Relaxed structures: P4/mmm MnPt(001) on Ibam SiS2(010)

2 cells of MnPt(001) on 1 of SiS2(010), with [100] along [001]; the film is strained by −1.3% and −2.2% in the plane and +1.9% along its normal. The learned potential PET-MAD placed the film on the substrate, for up to three pairs of terminations. DFT then relaxed up to 6 Å on each side of the interface, with the rest of the substrate held and the rest of the film rigid, and the same atoms of each slab alone.

The interface (16 Mn, 16 Pt, 16 S and 8 Si atoms), relaxed in r2SCAN+rVV10:
56
Lattice="5.5245 0 0 0 5.5796 0 0 0 44.8" pbc="T T F"
S 2.76 1.646 6.876
S 5.522 3.941 6.88
Si 1.379 2.792 8.03
Si 4.141 2.793 8.03
S 5.522 1.631 9.166
S 2.759 3.947 9.172
S 2.762 1.167 11.74
S 0 4.412 11.74
Si 1.381 0 12.868
Si 4.143 0 12.868
S 0 1.167 13.996
S 2.762 4.412 13.996
S 2.762 1.623 16.487
S 0 3.957 16.487
Si 1.381 2.79 17.615
Si 4.143 2.79 17.615
S 0 1.623 18.743
S 2.762 3.957 18.743
S 2.712 0.964 21.272
S 5.473 4.77 21.293
Si 1.421 5.498 22.62
Si 4 5.497 22.62
S 2.71 3.657 22.853
S 5.471 2.249 23.522
Mn 1.3 0.863 24.88
Mn 4.118 0.863 24.88
Mn 1.333 3.685 24.881
Mn 4.085 3.684 24.881
Pt 2.708 2.261 26.69
Pt 2.709 5.08 26.708
Pt 5.471 5.055 26.721
Pt 5.471 2.252 26.814
Mn 1.335 0.864 28.603
Mn 4.082 0.864 28.603
Mn 1.339 3.668 28.591
Mn 4.078 3.668 28.591
Pt 2.708 2.268 30.441
Pt 5.47 2.268 30.441
Pt 2.708 5.058 30.441
Pt 5.47 5.058 30.441
Mn 1.327 0.873 32.301
Mn 4.089 0.873 32.301
Mn 1.327 3.663 32.301
Mn 4.089 3.663 32.301
Pt 2.708 2.268 34.16
Pt 5.47 2.268 34.16
Pt 2.708 5.058 34.16
Pt 5.47 5.058 34.16
Mn 1.327 0.873 36.02
Mn 4.089 0.873 36.02
Mn 1.327 3.663 36.02
Mn 4.089 3.663 36.02
Pt 2.708 2.268 37.88
Pt 5.47 2.268 37.88
Pt 2.708 5.058 37.88
Pt 5.47 5.058 37.88

The strained slab of P4/mmm MnPt(001) alone (16 Mn and 16 Pt atoms), relaxed in r2SCAN+rVV10:
32
Lattice="5.5245 0 0 0 5.5796 0 0 0 26.88" pbc="T T F"
Mn 1.323 0.953 6.962
Mn 4.085 0.953 6.962
Mn 1.323 3.743 6.962
Mn 4.085 3.743 6.962
Pt 2.704 2.348 8.778
Pt 5.466 2.348 8.778
Pt 2.704 5.138 8.778
Pt 5.466 5.138 8.778
Mn 1.323 0.953 10.664
Mn 4.085 0.953 10.664
Mn 1.323 3.743 10.664
Mn 4.085 3.743 10.664
Pt 2.704 2.348 12.51
Pt 5.466 2.348 12.51
Pt 2.704 5.138 12.51
Pt 5.466 5.138 12.51
Mn 1.323 0.953 14.37
Mn 4.085 0.953 14.37
Mn 1.323 3.743 14.37
Mn 4.085 3.743 14.37
Pt 2.704 2.348 16.229
Pt 5.466 2.348 16.229
Pt 2.704 5.138 16.229
Pt 5.466 5.138 16.229
Mn 1.323 0.953 18.089
Mn 4.085 0.953 18.089
Mn 1.323 3.743 18.089
Mn 4.085 3.743 18.089
Pt 2.704 2.348 19.949
Pt 5.466 2.348 19.949
Pt 2.704 5.138 19.949
Pt 5.466 5.138 19.949
